Relaxed structures: Tl3ClBr2

In strained Tl3ClBr2, one Tl atom in 12 (next to 6 Br) was replaced by Zn or Pb. All runs used one cell of 24 atoms, in which the atoms and the lattice normal to the strained plane relaxed.

Zn substituting for Tl (next to 6 Br) in Tl3ClBr2 (P-6m2), under -2.4% of biaxial strain in the (0001) plane (on the ordered crystal's own axes), 1 in 12, relaxed in PBE (Quantum ESPRESSO):
24
Lattice="4.4759 -7.7525 0.218 4.4759 7.7525 -0.2181 -0.0002 -0.3463 12.684" pbc="T T T"
Cl 6.709 -3.84 0.147
Cl 4.497 0.034 0.333
Cl 8.927 0.03 0.332
Tl 2.236 -1.443 1.678
Tl 4.552 2.714 1.888
Tl 4.393 -5.041 2.107
Tl 6.712 -1.255 2.356
Br 2.235 1.261 3.841
Br 6.709 1.411 4.126
Br 4.724 5.449 4.397
Br 4.222 -2.307 4.614
Zn 2.236 -0.896 5.238
Tl 4.526 2.448 6.306
Tl 4.42 -5.306 6.523
Tl 6.709 -1.623 6.843
Br 2.238 0.125 7.504
Br 6.71 1.102 8.488
Br 4.328 4.68 8.748
Br 4.618 -3.076 8.966
Tl 2.236 -1.626 10.461
Tl 4.335 2.062 10.626
Tl 4.611 -5.693 10.844
Tl 6.711 -1.61 11.03
Cl 6.712 3.385 12.194

Pb substituting for Tl (next to 6 Br) in Tl3ClBr2 (P-6m2), under -2.4% of biaxial strain in the (0001) plane (on the ordered crystal's own axes), 1 in 12, spin-polarized, relaxed in PBE (Quantum ESPRESSO):
{"group": "P-6m2", "cell": {"a": 8.952, "c": 12.488}, "sites": [["Br", "2h", "1/3", "2/3", 0.3246], ["Br", "6n", 0.3134, 0.1567, 0.3349], ["Cl", "1e", "2/3", "1/3", 0], ["Cl", "3j", 0.1716, 0.3433, 0], ["Pb", "1b", 0, 0, 0.5], ["Tl", "2g", 0, 0, 0.1525], ["Tl", "3k", 0.0076, 0.5038, 0.5], ["Tl", "6n", 0.5009, 0.0018, 0.158]]}
